Relaxed point defects in La2TiTe4Se (Pnma)

Each is one defect in a periodic cell, named by the atoms that it adds and removes. Nearby atoms may have rearranged, and its site needn't be the most stable one. Unless it was free, the lattice is the bulk crystal's, which may come from another functional.

One Se vacancy (La16Se7Te32Ti8, charge +2), loosely relaxed in r2SCAN+rVV10:
63
Lattice="0 8.9309 -8.0739 0 8.9309 8.0739 12.5175 0 0" pbc="T T T"
La 1.96 8.915 -7.517
Te 5.573 9.371 -6.483
Te 11.732 9.273 -5.525
Te 2.604 6.653 -5.229
Te 2.425 11.163 -5.071
Ti 12.409 6.669 -4.741
La 8.403 8.819 -4.705
Se 6.177 6.722 -4.563
La 4.146 8.829 -3.482
La 4.146 13.496 -3.482
La 4.256 4.424 -3.439
Ti 0.086 11.162 -3.396
Te 10.128 6.673 -3.011
Te 9.851 11.163 -2.926
Te 0.804 4.819 -2.588
Te 0.808 8.569 -2.614
Te 0.809 13.756 -2.612
Te 6.992 8.859 -1.685
Te 6.995 13.46 -1.685
Te 7.005 4.842 -1.412
Te 3.771 11.162 -1.268
Te 3.662 2.231 -1.092
Te 3.858 6.668 -1.003
Te 3.865 15.655 -1.006
Se 0.088 2.23 -0.569
Ti 6.376 2.23 -0.648
La 10.522 4.458 -0.58
La 10.547 8.964 -0.605
Se 0.111 11.162 -0.623
La 10.55 13.361 -0.601
Ti 6.379 11.16 -0.414
Se 12.414 6.72 0.546
La 2.003 8.938 0.527
La 2.008 13.387 0.528
Se 12.417 15.605 0.545
La 1.954 4.477 0.561
Ti 6.092 6.637 0.753
Ti 6.093 15.688 0.752
Te 8.682 2.234 1.039
Te 8.813 6.793 1.068
Te 8.732 11.161 1.099
Te 8.814 15.534 1.064
Te 5.457 9.243 1.524
Te 5.455 13.082 1.523
Te 5.573 4.023 1.591
Te 11.729 4.122 2.552
Te 11.74 9.303 2.558
Te 11.744 13.023 2.562
Te 2.603 6.744 2.846
Te 2.407 11.163 2.986
Ti 12.408 6.726 3.334
La 8.401 4.577 3.371
Se 6.177 6.674 3.512
La 8.25 8.931 3.496
La 8.249 13.396 3.495
La 4.261 8.977 4.636
Se 6.374 11.165 4.645
Ti 0.122 11.162 4.713
Te 10.125 6.72 5.063
Te 9.913 11.161 5.204
Te 0.809 8.575 5.483
Te 7.007 8.55 6.658
La 10.523 8.936 7.492

One Se vacancy (La16Se7Te32Ti8, charge +1, atomic moments summing to 0.9 μB), loosely relaxed in r2SCAN+rVV10:
63
Lattice="0 8.9309 -8.0739 0 8.9309 8.0739 12.5175 0 0" pbc="T T T"
La 1.965 8.917 -7.517
Te 5.571 9.365 -6.495
Te 11.733 9.272 -5.52
Te 2.609 6.666 -5.228
Te 2.424 11.163 -5.069
Ti 12.416 6.672 -4.741
La 8.387 8.816 -4.675
Se 6.187 6.723 -4.579
La 4.265 4.432 -3.455
La 4.181 8.838 -3.466
La 4.18 13.488 -3.468
Ti 0.078 11.163 -3.384
Te 10.137 6.659 -3.012
Te 9.846 11.164 -2.916
Te 0.808 4.815 -2.586
Te 0.805 8.57 -2.61
Te 0.803 13.757 -2.609
Te 7.03 8.847 -1.695
Te 7.027 13.469 -1.695
Te 7.024 4.835 -1.423
Te 3.725 11.164 -1.289
Te 3.667 2.232 -1.104
Te 3.857 6.661 -1.01
Te 3.863 15.663 -1.01
Ti 6.383 2.23 -0.656
Se 0.087 2.231 -0.57
La 10.521 4.458 -0.572
La 10.514 8.965 -0.61
Se 0.087 11.162 -0.616
La 10.519 13.36 -0.604
Ti 6.332 11.159 -0.328
Se 12.418 6.721 0.543
La 2.013 8.944 0.522
La 2.015 13.381 0.521
Se 12.421 15.605 0.544
La 1.962 4.477 0.559
Ti 6.112 6.647 0.732
Ti 6.115 15.679 0.732
Te 8.682 2.233 1.051
Te 8.829 6.78 1.085
Te 8.751 11.161 1.123
Te 8.832 15.546 1.081
Te 5.399 9.206 1.515
Te 5.401 13.118 1.513
Te 5.574 4.029 1.579
Te 11.731 4.122 2.554
Te 11.745 9.3 2.552
Te 11.75 13.028 2.558
Te 2.604 6.732 2.847
Te 2.4 11.163 2.993
Ti 12.412 6.723 3.331
La 8.384 4.579 3.4
Se 6.187 6.673 3.494
La 8.239 8.934 3.482
La 8.238 13.392 3.481
La 4.266 8.964 4.622
Se 6.364 11.163 4.631
Ti 0.111 11.162 4.714
Te 10.133 6.733 5.063
Te 9.906 11.162 5.209
Te 0.812 8.579 5.484
Te 7.024 8.557 6.648
La 10.522 8.936 7.5

One Te vacancy (La16Se8Te31Ti8, charge +2), relaxed in r2SCAN+rVV10:
63
Lattice="0 8.9309 -8.0739 0 8.9309 8.0739 12.5175 0 0" pbc="T T T"
La 1.826 8.918 -7.529
Te 11.7 9.295 -5.481
Te 2.623 6.745 -5.215
Te 2.476 11.115 -5.105
Se 6.098 7.01 -4.921
Ti 12.419 6.693 -4.718
La 8.414 8.93 -4.54
Se 6.332 11.091 -3.565
La 4.215 4.446 -3.47
La 4.259 13.381 -3.467
La 4.192 8.93 -3.361
Ti 0.16 11.164 -3.352
Te 10.15 6.681 -2.986
Te 9.943 11.192 -2.849
Te 0.828 4.815 -2.576
Te 0.802 8.568 -2.563
Te 0.818 13.759 -2.578
Te 7.033 4.953 -1.572
Te 7.028 8.522 -1.475
Te 7.066 13.667 -1.467
Te 3.651 11.197 -1.13
Te 3.737 2.153 -1.032
Te 3.858 6.676 -1.024
Te 3.857 15.701 -0.94
Ti 6.445 2.409 -0.813
Ti 6.369 11.078 -0.699
Se 0.073 2.242 -0.565
Se 0.11 11.168 -0.555
La 10.524 13.386 -0.552
La 10.521 4.446 -0.538
La 10.548 8.949 -0.533
La 1.997 4.47 0.577
Se 12.429 6.69 0.578
La 1.994 8.915 0.585
La 1.963 13.414 0.575
Ti 6.186 15.402 0.592
Se 12.376 15.622 0.572
Ti 6.16 6.681 0.691
Te 8.57 2.205 1.036
Te 8.655 11.146 1.045
Te 8.872 15.656 1.127
Te 8.868 6.701 1.161
Te 5.528 4.066 1.425
Te 5.474 9.262 1.454
Te 5.48 12.95 1.469
Te 11.733 4.092 2.591
Te 11.712 9.289 2.591
Te 11.717 13.039 2.591
Te 2.617 6.69 2.885
Te 2.397 11.165 3.022
Ti 12.401 6.695 3.354
La 8.274 13.448 3.43
La 8.277 4.477 3.456
Se 6.162 6.679 3.509
La 8.24 8.915 3.497
La 4.254 8.944 4.617
Se 6.355 11.204 4.557
Ti 0.097 11.161 4.731
Te 10.103 6.698 5.074
Te 9.884 11.199 5.191
Te 0.781 8.568 5.49
Te 6.916 8.645 6.767
La 10.476 8.955 7.472

One Te vacancy (La16Se8Te31Ti8, charge +1, atomic moments summing to 0.9 μB), loosely relaxed in r2SCAN+rVV10:
63
Lattice="0 8.9309 -8.0739 0 8.9309 8.0739 12.5175 0 0" pbc="T T T"
La 1.835 8.914 -7.544
Te 11.709 9.29 -5.487
Te 2.628 6.753 -5.218
Te 2.477 11.108 -5.105
Se 6.107 6.99 -4.846
Ti 12.424 6.689 -4.725
La 8.383 8.908 -4.549
Se 6.327 11.075 -3.577
La 4.233 4.454 -3.49
La 4.275 13.374 -3.462
La 4.221 8.914 -3.369
Ti 0.156 11.159 -3.354
Te 10.151 6.68 -2.989
Te 9.944 11.178 -2.852
Te 0.834 4.814 -2.579
Te 0.804 8.565 -2.566
Te 0.814 13.75 -2.576
Te 7.047 4.956 -1.558
Te 7.082 13.682 -1.514
Te 7.047 8.548 -1.447
Te 3.651 11.177 -1.141
Te 3.732 2.164 -1.049
Te 3.858 6.673 -1.021
Te 3.815 15.695 -0.99
Ti 6.446 2.41 -0.807
Ti 6.368 11.117 -0.695
Se 0.062 2.24 -0.568
Se 0.111 11.164 -0.553
La 10.512 4.451 -0.543
La 10.537 8.948 -0.537
La 10.513 13.384 -0.548
La 1.996 4.468 0.576
Se 12.43 6.69 0.576
La 1.998 8.916 0.583
La 2.004 13.406 0.579
Ti 6.172 15.436 0.56
Se 12.397 15.608 0.569
Ti 6.162 6.686 0.7
Te 8.579 2.209 1.039
Te 8.652 11.142 1.053
Te 8.886 15.639 1.149
Te 8.87 6.7 1.179
Te 5.518 4.068 1.44
Te 5.474 9.269 1.457
Te 5.447 12.967 1.483
Te 11.733 4.091 2.587
Te 11.71 9.286 2.586
Te 11.734 13.034 2.587
Te 2.616 6.689 2.889
Te 2.391 11.154 3.031
Ti 12.401 6.692 3.352
La 8.231 13.466 3.423
La 8.265 4.466 3.475
Se 6.163 6.683 3.505
La 8.229 8.921 3.512
La 4.268 8.946 4.621
Se 6.349 11.213 4.559
Ti 0.092 11.163 4.731
Te 10.103 6.695 5.073
Te 9.882 11.204 5.191
Te 0.759 8.569 5.492
Te 6.946 8.687 6.764
La 10.459 8.94 7.483

One La vacancy (La15Se8Te32Ti8, charge -3), loosely relaxed in r2SCAN+rVV10:
63
Lattice="0 8.9309 -8.0739 0 8.9309 8.0739 12.5175 0 0" pbc="T T T"
La 1.998 8.917 -7.52
Te 5.462 9.282 -6.613
Te 11.703 9.306 -5.506
Te 2.603 6.69 -5.218
Te 2.387 11.161 -5.088
Ti 12.397 6.739 -4.732
Se 6.154 6.686 -4.609
La 8.226 8.915 -4.578
La 4.225 4.44 -3.458
Se 6.334 11.155 -3.472
La 4.22 13.37 -3.459
La 4.206 8.931 -3.404
Ti 0.091 11.168 -3.338
Te 10.111 6.717 -2.992
Te 9.889 11.131 -2.862
Te 0.772 4.841 -2.564
Te 0.804 8.566 -2.594
Te 0.794 13.776 -2.596
Te 7.069 4.819 -1.454
Te 7.026 8.57 -1.46
Te 7.06 13.755 -1.462
Te 3.653 2.213 -1.153
Te 3.629 11.122 -1.109
Te 3.842 6.691 -1.045
Te 3.855 15.635 -1.038
Ti 6.361 2.235 -0.698
Ti 6.323 11.154 -0.703
Se 0.103 2.228 -0.572
Se 0.079 11.227 -0.595
La 10.523 13.374 -0.583
La 10.533 4.474 -0.517
La 10.734 8.94 -0.495
La 2.008 4.549 0.544
Se 12.415 6.656 0.569
La 1.99 13.337 0.556
Se 12.43 15.633 0.555
Ti 6.128 6.714 0.676
Ti 6.161 15.622 0.69
Te 8.659 2.22 1.048
Te 8.672 11.174 1.014
Te 8.857 6.703 1.145
Te 8.874 15.642 1.168
Te 5.483 4.099 1.455
Te 5.565 9.29 1.473
Te 5.48 13.03 1.452
Te 11.717 4.105 2.597
Te 11.596 9.289 2.617
Te 11.713 13.051 2.579
Te 2.636 6.709 2.816
Te 2.378 11.152 2.982
Ti 12.461 6.718 3.299
La 8.255 4.488 3.474
Se 6.16 6.692 3.473
La 8.288 8.932 3.45
La 8.259 13.405 3.473
La 4.224 8.947 4.522
Se 6.347 11.166 4.601
Ti 0.128 11.171 4.703
Te 10.141 6.682 5.075
Te 9.899 11.198 5.235
Te 0.814 8.58 5.471
Te 7.054 8.57 6.613
La 10.527 8.948 7.501

One Ti vacancy (La16Se8Te32Ti7, charge -4), relaxed in r2SCAN+rVV10:
63
Lattice="0 8.9309 -8.0739 0 8.9309 8.0739 12.5175 0 0" pbc="T T T"
La 1.984 8.944 -7.482
Te 5.496 9.276 -6.621
Te 11.594 9.246 -5.564
Te 2.618 6.67 -5.23
Te 2.389 11.165 -5.175
Ti 12.413 6.759 -4.7
Se 6.174 6.694 -4.61
La 8.3 8.952 -4.581
La 4.262 4.451 -3.487
La 4.165 8.964 -3.502
Se 6.284 11.163 -3.509
La 4.165 13.364 -3.504
Te 10.118 6.725 -2.976
Te 9.914 11.164 -2.846
Te 0.832 4.808 -2.558
Te 0.864 8.598 -2.572
Te 0.863 13.735 -2.576
Te 7.058 4.825 -1.463
Te 7.001 8.56 -1.479
Te 6.995 13.77 -1.48
Te 3.656 2.235 -1.173
Te 3.647 11.166 -1.186
Te 3.877 6.663 -1.041
Te 3.883 15.664 -1.044
Ti 6.357 2.232 -0.697
Ti 6.379 11.164 -0.738
La 10.637 9.026 -0.615
La 10.637 13.304 -0.616
Se 0.071 2.233 -0.543
La 10.54 4.502 -0.537
Se 0.14 11.165 -0.219
La 2.001 8.922 0.497
La 2.001 13.409 0.494
La 1.981 4.453 0.591
Se 12.467 6.738 0.559
Se 12.467 15.592 0.559
Ti 6.169 6.708 0.682
Ti 6.168 15.622 0.683
Te 8.656 2.233 1.017
Te 8.659 11.165 1.042
Te 8.873 6.756 1.142
Te 8.87 15.574 1.138
Te 5.482 9.304 1.444
Te 5.479 13.026 1.439
Te 5.5 4.122 1.454
Te 11.588 4.158 2.506
Te 11.671 9.234 2.643
Te 11.672 13.098 2.646
Te 2.615 6.726 2.845
Te 2.393 11.165 3.015
Ti 12.41 6.643 3.37
La 8.298 4.447 3.496
Se 6.174 6.704 3.463
La 8.282 8.914 3.464
La 8.282 13.416 3.463
La 4.263 8.948 4.588
Se 6.359 11.164 4.599
Ti 0.095 11.163 4.753
Te 10.119 6.677 5.098
Te 9.889 11.163 5.249
Te 0.837 8.588 5.516
Te 7.057 8.571 6.613
La 10.542 8.896 7.538

One Ti vacancy (La16Se8Te32Ti7, charge -2), loosely relaxed in r2SCAN+rVV10:
63
Lattice="0 8.9309 -8.0739 0 8.9309 8.0739 12.5175 0 0" pbc="T T T"
La 2 8.947 -7.483
Te 5.497 9.288 -6.619
Te 11.593 9.154 -5.562
Te 2.604 6.7 -5.201
Te 2.381 11.164 -5.101
Ti 12.405 6.693 -4.667
Se 6.168 6.693 -4.613
La 8.281 8.934 -4.604
La 4.263 4.457 -3.48
La 4.195 8.965 -3.486
Se 6.331 11.163 -3.483
La 4.194 13.362 -3.487
Te 10.079 11.165 -3.051
Te 10.103 6.711 -2.977
Te 0.826 4.798 -2.551
Te 0.831 8.594 -2.558
Te 0.83 13.727 -2.553
Te 7.06 4.828 -1.457
Te 7.028 8.577 -1.481
Te 7.023 13.747 -1.481
Te 3.655 2.236 -1.163
Te 3.627 11.163 -1.192
Te 3.885 6.677 -1.025
Te 3.891 15.656 -1.029
Ti 6.359 2.233 -0.694
Ti 6.348 11.162 -0.723
La 10.505 4.491 -0.565
La 10.633 9.009 -0.624
La 10.63 13.321 -0.625
Se 0.058 2.234 -0.509
Se 0.127 11.169 -0.176
Se 12.467 6.706 0.505
La 2.018 8.923 0.532
La 2.021 13.41 0.533
Se 12.465 15.625 0.504
La 1.997 4.453 0.59
Ti 6.168 6.704 0.683
Ti 6.17 15.625 0.684
Te 8.658 2.236 1.019
Te 8.66 11.164 0.983
Te 8.87 6.766 1.127
Te 8.873 15.561 1.125
Te 5.467 9.3 1.443
Te 5.465 13.028 1.44
Te 5.5 4.111 1.454
Te 11.596 4.243 2.511
Te 11.675 9.244 2.648
Te 11.669 13.082 2.648
Te 2.606 6.703 2.872
Te 2.395 11.166 3.026
Ti 12.408 6.702 3.413
La 8.281 4.465 3.473
Se 6.168 6.705 3.462
La 8.268 8.918 3.455
La 8.266 13.412 3.453
La 4.266 8.945 4.594
Se 6.356 11.165 4.599
Ti 0.09 11.163 4.742
Te 10.104 6.691 5.1
Te 9.881 11.166 5.23
Te 0.832 8.599 5.528
Te 7.059 8.57 6.618
La 10.502 8.914 7.512

One Ti vacancy (La16Se8Te32Ti7, charge -3, atomic moments summing to 0.6 μB), loosely relaxed in r2SCAN+rVV10:
63
Lattice="0 8.9309 -8.0739 0 8.9309 8.0739 12.5175 0 0" pbc="T T T"
La 1.988 8.944 -7.481
Te 5.498 9.28 -6.621
Te 11.588 9.203 -5.56
Te 2.612 6.682 -5.216
Te 2.38 11.166 -5.14
Ti 12.41 6.73 -4.684
Se 6.171 6.692 -4.61
La 8.292 8.941 -4.594
La 4.261 4.452 -3.482
La 4.178 8.968 -3.498
Se 6.31 11.164 -3.494
La 4.178 13.363 -3.499
Te 10.111 6.716 -2.976
Te 9.996 11.166 -2.948
Te 0.826 4.806 -2.552
Te 0.847 8.601 -2.567
Te 0.847 13.734 -2.566
Te 7.057 4.828 -1.462
Te 7.006 8.57 -1.484
Te 7.008 13.757 -1.482
Te 3.654 2.235 -1.167
Te 3.634 11.166 -1.188
Te 3.884 6.67 -1.034
Te 3.889 15.658 -1.036
Ti 6.359 2.232 -0.698
Ti 6.359 11.163 -0.729
La 10.644 9.018 -0.62
La 10.644 13.312 -0.618
Se 0.065 2.234 -0.526
La 10.519 4.496 -0.547
Se 0.139 11.165 -0.202
Se 12.467 6.723 0.531
La 2.009 8.922 0.514
La 2.009 13.409 0.515
Se 12.469 15.606 0.532
La 1.984 4.454 0.592
Ti 6.17 6.708 0.685
Ti 6.17 15.621 0.686
Te 8.654 2.234 1.02
Te 8.661 11.162 1.011
Te 8.873 6.766 1.135
Te 8.873 15.564 1.133
Te 5.47 9.304 1.445
Te 5.466 13.025 1.442
Te 5.502 4.117 1.454
Te 11.587 4.197 2.514
Te 11.673 9.237 2.646
Te 11.67 13.091 2.649
Te 2.611 6.718 2.855
Te 2.398 11.166 3.019
Ti 12.411 6.669 3.391
La 8.293 4.458 3.481
Se 6.172 6.706 3.464
La 8.277 8.915 3.46
La 8.275 13.415 3.458
La 4.262 8.947 4.593
Se 6.357 11.164 4.595
Ti 0.095 11.163 4.747
Te 10.115 6.684 5.1
Te 9.889 11.165 5.235
Te 0.834 8.591 5.523
Te 7.056 8.568 6.613
La 10.522 8.902 7.527

One Ti vacancy (La16Se8Te32Ti7, charge -1, atomic moments summing to 0.7 μB), loosely relaxed in r2SCAN+rVV10:
63
Lattice="0 8.9309 -8.0739 0 8.9309 8.0739 12.5175 0 0" pbc="T T T"
La 2.001 8.946 -7.485
Te 5.489 9.29 -6.625
Te 11.61 9.164 -5.545
Te 2.604 6.702 -5.195
Te 2.39 11.163 -5.093
Ti 12.402 6.702 -4.675
Se 6.163 6.694 -4.616
La 8.275 8.933 -4.602
La 4.268 4.456 -3.477
La 4.208 8.966 -3.483
Se 6.336 11.164 -3.478
La 4.207 13.363 -3.485
Te 10.096 6.687 -2.99
Te 10.075 11.167 -3.05
Te 0.819 4.812 -2.555
Te 0.846 8.616 -2.549
Te 0.845 13.71 -2.544
Te 7.056 4.828 -1.454
Te 7.036 8.576 -1.475
Te 7.032 13.751 -1.477
Te 3.646 2.236 -1.163
Te 3.623 11.164 -1.19
Te 3.882 6.675 -1.028
Te 3.885 15.655 -1.032
Ti 6.352 2.233 -0.695
Ti 6.347 11.163 -0.718
La 10.498 4.487 -0.555
La 10.607 8.987 -0.64
La 10.605 13.345 -0.64
Se 0.056 2.233 -0.504
Se 0.101 11.17 -0.17
Se 12.464 6.709 0.499
La 2.032 8.917 0.542
La 2.034 13.415 0.544
Se 12.465 15.62 0.5
La 1.997 4.45 0.593
Ti 6.17 6.706 0.682
Ti 6.169 15.624 0.682
Te 8.651 2.231 1.013
Te 8.67 11.166 0.973
Te 8.873 6.764 1.134
Te 8.872 15.566 1.131
Te 5.492 4.11 1.446
Te 5.465 9.302 1.44
Te 5.463 13.028 1.437
Te 11.612 4.235 2.529
Te 11.698 9.263 2.641
Te 11.694 13.065 2.643
Te 2.605 6.702 2.877
Te 2.409 11.165 3.032
Ti 12.404 6.696 3.402
La 8.275 4.464 3.471
Se 6.164 6.705 3.458
La 8.254 8.923 3.451
La 8.253 13.407 3.451
La 4.269 8.944 4.598
Se 6.356 11.165 4.599
Ti 0.101 11.164 4.747
Te 10.097 6.712 5.083
Te 9.89 11.164 5.213
Te 0.823 8.585 5.52
Te 7.055 8.57 6.621
La 10.498 8.91 7.518

One interstitial Se atom (La16Se9Te32Ti8, charge -2), loosely relaxed in r2SCAN+rVV10:
65
Lattice="0 8.9309 -8.0739 0 8.9309 8.0739 12.5175 0 0" pbc="T T T"
La 2.024 8.94 -7.521
Te 5.452 9.361 -6.57
Te 11.777 9.257 -5.476
Te 2.601 6.737 -5.209
Te 2.351 11.155 -5.055
Se 6.114 6.714 -4.672
Ti 12.399 6.679 -4.707
La 8.245 8.834 -4.526
La 4.158 4.452 -3.499
La 4.265 8.978 -3.477
Se 6.392 11.212 -3.508
La 4.297 13.396 -3.496
Ti 0.131 11.162 -3.323
Te 10.123 6.654 -2.948
Te 9.945 11.097 -2.822
Te 0.785 4.829 -2.602
Te 0.808 8.569 -2.557
Te 0.806 13.761 -2.567
Te 6.794 4.983 -1.754
Te 7.015 8.601 -1.452
Te 7.067 13.795 -1.417
Te 3.658 2.194 -1.194
Te 3.666 11.185 -1.171
Te 3.815 6.763 -1.076
Te 3.871 15.63 -1.035
Ti 6.369 11.193 -0.685
Se 0.028 2.214 -0.571
La 10.596 8.993 -0.551
Ti 6.438 2.498 -0.469
Se 0.154 11.188 -0.547
La 10.544 13.373 -0.518
La 10.319 4.439 -0.385
La 1.796 4.452 0.473
Se 12.402 6.74 0.584
La 2.043 8.915 0.567
La 2.042 13.41 0.571
Se 12.459 15.6 0.572
Ti 6.241 6.57 0.658
Ti 6.159 15.702 0.695
Se 7.656 4.344 0.99
Te 8.667 11.182 1.049
Te 8.868 1.747 1.098
Te 8.967 7.046 1.211
Te 8.88 15.595 1.178
Te 4.786 4.196 1.377
Te 5.453 13.056 1.44
Te 5.479 9.241 1.479
Te 11.692 4.116 2.612
Te 11.757 9.329 2.614
Te 11.726 13.029 2.579
Te 2.613 6.69 2.853
Te 2.393 11.138 2.99
Ti 12.456 6.736 3.34
La 8.206 13.4 3.446
Se 6.241 6.599 3.476
La 8.192 8.972 3.544
La 8.47 4.499 3.688
La 4.305 8.932 4.61
Se 6.34 11.212 4.612
Ti 0.093 11.172 4.744
Te 10.187 6.742 5.101
Te 9.891 11.211 5.242
Te 0.865 8.582 5.483
Te 7.025 8.67 6.662
La 10.615 8.832 7.46

One interstitial Te atom (La16Se8Te33Ti8, charge -2), relaxed in r2SCAN+rVV10:
65
Lattice="0 8.9309 -8.0739 0 8.9309 8.0739 12.5175 0 0" pbc="T T T"
La 1.875 8.942 -7.572
Te 7.836 9.162 -7.393
Te 4.848 9.229 -6.733
Te 11.728 9.274 -5.452
Te 2.621 6.705 -5.22
Te 2.363 11.185 -5.072
Ti 12.454 6.663 -4.726
Se 6.254 6.831 -4.66
La 8.47 8.94 -4.427
La 4.301 4.491 -3.488
La 4.312 8.949 -3.529
Se 6.386 11.151 -3.508
La 4.243 13.366 -3.499
Ti 0.144 11.17 -3.325
Te 10.169 6.691 -2.985
Te 9.954 11.246 -2.825
Te 0.826 4.84 -2.602
Te 0.816 8.574 -2.564
Te 0.794 13.764 -2.565
Te 7.066 4.779 -1.455
Te 7.067 8.565 -1.439
Te 6.98 13.751 -1.448
Te 3.584 2.288 -1.243
Te 3.651 11.143 -1.194
Te 3.866 6.722 -1.063
Te 3.759 15.567 -1.071
Ti 6.317 2.101 -0.716
Ti 6.35 11.156 -0.692
Se 0.104 2.301 -0.59
La 10.601 4.578 -0.614
La 10.6 13.335 -0.551
La 10.527 8.969 -0.533
Se 0.149 11.148 -0.545
La 2.028 4.495 0.537
Se 12.438 6.74 0.561
La 2.014 8.923 0.554
La 2.049 13.396 0.568
Se 12.467 15.555 0.595
Ti 6.207 15.732 0.63
Ti 6.154 6.65 0.667
Te 8.65 11.155 1.037
Te 8.867 6.757 1.188
Te 8.983 15.295 1.209
Te 9.055 2.786 1.31
Te 5.478 4.041 1.433
Te 5.425 9.285 1.415
Te 5.444 13.08 1.473
Te 11.842 4.151 2.591
Te 11.684 9.306 2.575
Te 11.689 13.008 2.636
Te 2.567 6.659 2.841
Te 2.343 11.221 2.975
Se 6.061 6.696 3.359
Ti 12.361 6.72 3.37
La 8.164 8.957 3.458
La 8.205 13.369 3.521
La 8.206 4.626 3.601
La 4.036 8.959 4.499
Se 6.279 11.158 4.569
Ti 0.061 11.184 4.736
Te 10.081 6.766 5.147
Te 9.852 11.096 5.308
Te 0.785 8.587 5.458
Te 6.547 8.416 6.204
La 10.711 8.915 7.621

One interstitial La atom (La17Se8Te32Ti8, charge +3), loosely relaxed in r2SCAN+rVV10:
65
Lattice="0 8.9309 -8.0739 0 8.9309 8.0739 12.5175 0 0" pbc="T T T"
La 2.06 9.018 -7.538
Te 5.408 9.29 -6.704
Te 11.669 9.204 -5.539
Te 2.58 6.684 -5.34
Te 2.378 11.179 -5.153
Se 6.103 6.687 -4.672
Ti 12.392 6.685 -4.712
La 8.189 8.876 -4.625
La 4.244 4.45 -3.572
La 4.235 8.924 -3.57
La 4.319 13.387 -3.607
Ti 0.045 10.988 -3.453
Se 6.332 11.121 -3.536
Te 10.093 6.683 -3.056
Te 9.862 11.109 -2.903
Te 1.017 13.504 -2.78
Te 0.849 4.828 -2.699
Te 0.851 8.541 -2.697
Ti 0.091 15.615 -1.722
Te 7.097 4.833 -1.485
Te 7.089 8.528 -1.485
Te 6.977 13.742 -1.498
Te 3.638 2.224 -1.276
Te 3.634 11.147 -1.274
Te 3.924 6.686 -1.146
Te 3.714 15.617 -1.136
Ti 6.329 2.237 -0.774
Ti 6.324 11.123 -0.771
Se 0.043 2.232 -0.642
La 10.479 4.458 -0.618
La 10.474 8.911 -0.617
Se 0.038 11.142 -0.648
La 10.268 13.175 -0.477
Se 12.493 6.683 0.088
La 2.045 4.477 0.425
La 2.042 8.892 0.426
La 2.062 13.285 0.534
Ti 6.197 6.68 0.65
Ti 6.076 15.615 0.625
Se 12.286 15.615 0.584
Te 8.508 2.266 1.029
Te 8.505 11.102 1.03
Te 8.793 15.616 1.128
Te 8.983 6.685 1.236
Te 5.447 4.093 1.359
Te 5.442 9.266 1.361
Te 5.41 13.008 1.37
Te 11.537 3.76 2.449
Te 11.548 9.606 2.438
Te 11.663 13.099 2.533
Te 2.727 6.687 2.678
Te 2.386 11.126 2.921
La 12.14 6.683 2.989
La 8.245 4.403 3.444
Se 6.262 6.683 3.425
La 8.246 8.961 3.446
La 8.188 13.423 3.449
La 4.321 8.91 4.47
Se 6.337 11.175 4.537
Ti 0.052 11.315 4.61
Te 9.87 11.185 5.166
Te 1.011 8.796 5.293
Te 10.087 6.683 5.407
Te 6.985 8.552 6.576
La 10.281 9.125 7.596

One interstitial La atom (La17Se8Te32Ti8, charge +2, atomic moments summing to 0.8 μB), loosely relaxed in r2SCAN+rVV10:
65
Lattice="0 8.9309 -8.0739 0 8.9309 8.0739 12.5175 0 0" pbc="T T T"
La 2.046 9.016 -7.557
Te 5.403 9.286 -6.702
Te 11.657 9.206 -5.539
Te 2.589 6.681 -5.335
Te 2.374 11.166 -5.168
Se 6.105 6.684 -4.668
Ti 12.402 6.686 -4.71
La 8.19 8.876 -4.634
La 4.235 4.44 -3.572
La 4.232 8.926 -3.573
La 4.304 13.379 -3.594
Ti 0.033 10.995 -3.462
Se 6.333 11.122 -3.538
Te 10.092 6.685 -3.056
Te 9.854 11.105 -2.907
Te 1.02 13.466 -2.76
Te 0.855 4.824 -2.696
Te 0.854 8.547 -2.694
Ti 0.113 15.618 -1.678
Te 7.09 4.834 -1.489
Te 7.084 8.528 -1.488
Te 6.964 13.735 -1.501
Te 3.642 2.238 -1.264
Te 3.642 11.13 -1.266
Te 3.924 6.682 -1.151
Te 3.723 15.616 -1.133
Ti 6.331 2.239 -0.769
Ti 6.328 11.122 -0.767
Se 0.035 2.246 -0.644
La 10.474 4.455 -0.612
La 10.474 8.913 -0.613
Se 0.032 11.127 -0.646
La 10.304 13.213 -0.526
Se 12.48 6.683 0.111
La 2.032 4.481 0.433
La 2.032 8.885 0.433
La 2.046 13.284 0.511
Ti 6.077 15.613 0.626
Se 12.329 15.617 0.633
Ti 6.191 6.681 0.652
Te 8.521 2.247 1.021
Te 8.521 11.119 1.019
Te 8.794 15.616 1.121
Te 8.967 6.686 1.222
Te 5.452 4.093 1.366
Te 5.449 9.269 1.367
Te 5.405 13.009 1.374
Te 11.542 3.781 2.431
Te 11.545 9.588 2.428
Te 11.657 13.097 2.531
Te 2.742 6.684 2.687
Te 2.374 11.137 2.904
La 12.177 6.685 3.031
La 8.252 4.414 3.447
Se 6.255 6.683 3.43
La 8.252 8.954 3.447
La 8.193 13.423 3.438
La 4.306 8.919 4.48
Se 6.335 11.175 4.535
Ti 0.035 11.31 4.607
Te 9.857 11.19 5.166
Te 1.021 8.839 5.315
Te 10.06 6.686 5.37
Te 6.969 8.559 6.573
La 10.308 9.092 7.554
